Relaxed crystal structures

AgCSO3F3 (R-3), relaxed in r2SCAN+rVV10:
{"group": "R-3", "cell": {"a": 5.147, "c": 32.538}, "sites": [["Ag", "6c", 0, 0, 0.1654], ["C", "6c", 0, 0, 0.3831], ["S", "6c", 0, 0, 0.4399], ["O", "18f", 0.0072, 0.2784, 0.451], ["F", "18f", 0.0277, 0.2562, 0.6304]]}

KCd(CO3)F (P-6c2), relaxed in r2SCAN+rVV10:
{"group": "P-6c2", "cell": {"a": 5.086, "c": 8.848}, "sites": [["K", "2a", 0, 0, 0], ["Cd", "2d", "1/3", "2/3", 0.25], ["C", "2f", "2/3", "1/3", 0.25], ["O", "6k", 0.3826, 0.1328, 0.25], ["F", "2c", "1/3", "2/3", 0]]}

KCa(CO3)F (P-6m2), relaxed in r2SCAN+rVV10:
{"group": "P-6m2", "cell": {"a": 5.052, "c": 4.435}, "sites": [["K", "1a", 0, 0, 0], ["Ca", "1d", "1/3", "2/3", 0.5], ["C", "1f", "2/3", "1/3", 0.5], ["O", "3k", 0.8135, 0.1865, 0.5], ["F", "1c", "1/3", "2/3", 0]]}
